Relaxed crystal structures

MgNb2O6 (P21/c), relaxed in r2SCAN:
{"group": "P2_1/n", "cell": {"a": 4.743, "b": 4.744, "c": 9.202, "beta": 89.72}, "sites": [["Mg", "2a", 0, 0, 0], ["Nb", "4e", -0.0066, 0.0474, 0.332], ["O", "4e", 0.3109, 0.3099, 0.0006], ["O", "4e", 0.3006, 0.3037, 0.3252], ["O", "4e", 0.2958, 0.297, 0.6738]]}
